Relaxed point defects in MnFeCo2 (P4/mmm)

Each is one defect in a periodic cell, named by the atoms that it adds and removes. Nearby atoms may have rearranged, and its site needn't be the most stable one. Unless it was free, the lattice is the bulk crystal's, which may come from another functional.

W in place of one Mn atom (Co32Fe16Mn15W, net moment 143.1 μB), relaxed in r2SCAN:
64
Lattice="0 8.0458 -5.6765 8.0458 0 -5.6765 0 -8.0458 -5.6765" pbc="T T T"
Co 6.036 0 -12.774
Fe 6.035 -2.011 -11.353
Mn 4.033 0 -11.353
Fe 6.035 2.011 -11.353
Co 6.035 -4.024 -9.934
Co 4.022 -2.011 -9.934
Co 2.012 0 -9.933
Co 6.036 0 -9.932
Co 4.022 2.011 -9.934
Co 6.035 4.024 -9.934
Fe 6.028 -6.028 -8.506
Mn 4.023 -4.023 -8.515
Fe 2.017 -2.017 -8.506
Fe 6.028 -2.017 -8.524
Mn 0 0 -8.492
Mn 4.023 0 -8.515
Fe 2.017 2.017 -8.506
Fe 6.028 2.017 -8.524
Mn 4.023 4.023 -8.515
Fe 6.028 6.028 -8.506
Co 4.022 -6.035 -7.095
Co 2.011 -4.024 -7.095
Co 6.035 -4.022 -7.095
Co 0 -2.01 -7.097
Co 4.024 -2.011 -7.095
Co 2.01 0 -7.097
Co 6.034 0 -7.096
Co 0 2.01 -7.097
Co 4.024 2.011 -7.095
Co 2.011 4.024 -7.095
Co 6.035 4.022 -7.095
Co 4.022 6.035 -7.095
Fe 2.037 -6.009 -5.677
Mn 0 -4.013 -5.677
Mn 4.023 -4.023 -5.677
Fe 2.011 -2.011 -5.677
Fe 6.009 -2.037 -5.677
Mn 0 0 -5.677
Mn 4.013 0 -5.677
Fe 2.011 2.011 -5.677
Fe 6.009 2.037 -5.677
Mn 0 4.013 -5.677
Mn 4.023 4.023 -5.677
Fe 2.037 6.009 -5.677
Co 0 -6.034 -4.257
Co 2.011 -4.024 -4.258
Co 0 -2.01 -4.256
Co 4.024 -2.011 -4.258
Co 2.01 0 -4.256
Co 6.034 0 -4.257
Co 0 2.01 -4.256
Co 4.024 2.011 -4.258
Co 2.011 4.024 -4.258
Co 0 6.034 -4.257
Mn 0 0 -2.861
Mn 0 -4.023 -2.838
Fe 2.017 -2.017 -2.847
Mn 4.023 0 -2.838
Fe 2.017 2.017 -2.847
Mn 0 4.023 -2.838
Co 0 -2.012 -1.42
Co 2.012 0 -1.42
Co 0 2.012 -1.42
W 0 0 0

W in place of one Fe atom (Co32Fe15Mn16W, net moment 142.1 μB), relaxed in r2SCAN:
64
Lattice="0 8.0458 -5.6765 8.0458 0 -5.6765 0 -8.0458 -5.6765" pbc="T T T"
Co 8.032 2.011 -15.597
Mn 8.04 -0.006 -14.182
Co 6.037 -4.024 -12.771
Co 4.022 -2.008 -12.771
Co 6.031 0.001 -12.771
Mn 4.025 -4.021 -11.353
Mn 8.036 -4.013 -11.353
Fe 6.034 -2.011 -11.353
Mn 4.033 -0.01 -11.353
Mn 8.044 -0.002 -11.353
Fe 6.046 2.011 -11.353
Mn 8.044 4.025 -11.353
Co 6.037 -8.045 -9.935
Co 6.037 -4.024 -9.935
Co 0.001 -2.008 -9.935
Co 4.022 -2.008 -9.935
Co 2.011 -0.013 -9.92
Co 6.031 0.001 -9.935
Co 4.036 2.011 -9.92
Co 2.011 4.036 -9.92
Co 6.031 4.022 -9.935
Fe 6.034 -6.034 -8.515
Mn 4.029 -4.017 -8.524
Mn 8.04 -4.017 -8.506
Fe 2.011 -2.011 -8.515
Fe 6.034 -2.011 -8.515
Mn 4.029 -0.006 -8.506
Mn 8.04 -0.006 -8.524
Fe 2.011 2.011 -8.48
Fe 6.034 2.011 -8.515
Mn 4.029 4.029 -8.506
Mn 8.04 4.029 -8.524
Fe 6.034 6.034 -8.515
Co 4.036 -6.034 -7.109
Co 2.011 -4.01 -7.109
Co 6.031 -4.024 -7.094
Co 0.001 -2.015 -7.094
Co 4.022 -2.015 -7.094
Co 2.011 0 -7.095
Co 6.037 0.001 -7.094
Co 0 2.011 -7.095
Co 4.023 2.011 -7.095
Co 8.032 2.011 -7.109
Co 2.011 4.023 -7.095
W 2.011 -6.034 -5.677
Mn 4.033 -4.013 -5.677
Fe 2.011 -2 -5.677
Fe 6.034 -2.011 -5.677
Mn 4.025 -0.002 -5.677
Mn 8.036 -0.01 -5.677
Fe 2.011 2.011 -5.677
Fe 6.023 2.011 -5.677
Fe 2.011 6.023 -5.677
Co 0.001 -2.015 -4.259
Co 4.022 -2.015 -4.259
Co 2.011 0 -4.258
Co 0 2.011 -4.258
Co 4.023 2.011 -4.258
Co 2.011 4.023 -4.258
Fe 2.011 2.011 -2.873
Fe 2.011 -2.011 -2.838
Mn 4.029 -0.006 -2.847
Co 0.001 -2.008 -1.418
Co 2.011 -0.013 -1.433

W in place of one Co atom (Co31Fe16Mn16W, net moment 141.3 μB), relaxed in r2SCAN:
64
Lattice="0 8.0458 -5.6765 8.0458 0 -5.6765 0 -8.0458 -5.6765" pbc="T T T"
Fe 6.036 -2.008 -14.191
Co 6.037 -4.018 -12.775
Co 4.027 -2.009 -12.771
Co 6.037 0 -12.767
Co 4.027 2.014 -12.771
Co 6.037 4.028 -12.767
Fe 2.017 -2.008 -11.35
Fe 6.036 -2.01 -11.35
Fe 2.07 2.014 -11.388
Fe 6.036 6.037 -11.35
Mn 4.026 -4.016 -11.35
Mn 4.028 -0.003 -11.35
Fe 6.042 2.014 -11.347
Mn 4.028 4.03 -11.35
Co 4.021 -6.032 -9.932
Co 2.015 -4.019 -9.933
Co 6.032 -4.017 -9.932
Co 0.004 -2.007 -9.932
Co 4.027 -2.009 -9.933
Co 2.021 -0.001 -9.932
Co 6.039 0.001 -9.932
W 0.004 2.014 -9.932
Co 4.033 2.014 -9.932
Co 2.021 4.028 -9.933
Co 6.039 4.026 -9.933
Co 4.027 6.037 -9.933
Fe 5.984 -6.032 -8.477
Mn 0.004 -4.02 -8.517
Mn 4.025 -4.016 -8.515
Fe 2.017 -2.008 -8.515
Fe 6.036 -2.01 -8.515
Mn 0.004 -0.023 -8.486
Mn 4.028 -0.003 -8.515
Fe 2.07 2.014 -8.477
Fe 6.042 2.014 -8.518
Mn 4.028 4.03 -8.515
Mn 0.004 4.05 -8.486
Fe 2.017 6.036 -8.515
Mn 4.025 8.043 -8.515
Co 2.017 -4.018 -7.098
Co 0.004 -2.009 -7.094
Co 4.027 -2.009 -7.094
Co 2.017 0 -7.09
Co 6.037 0 -7.098
Co 0.004 2.014 -7.082
Co 4.027 2.014 -7.094
Co 2.017 4.028 -7.09
Co 0.004 6.037 -7.094
Co 2.017 8.045 -7.098
Mn 0.004 -3.995 -5.703
Fe 2.017 -2.01 -5.674
Mn 0.004 0.002 -5.671
Mn 4.026 -0.003 -5.673
Fe 2.012 2.014 -5.67
Fe 5.984 2.014 -5.711
Mn 0.004 4.025 -5.671
Co 0.004 -2.012 -4.256
Co 2.015 0.001 -4.256
Co 6.032 -0.001 -4.256
Co 0.004 2.014 -4.256
Mn 0.004 0.002 -2.841
Fe 2.012 2.014 -2.842
Co 0.004 2.014 -1.43
Mn 0.004 -0.023 -0.026
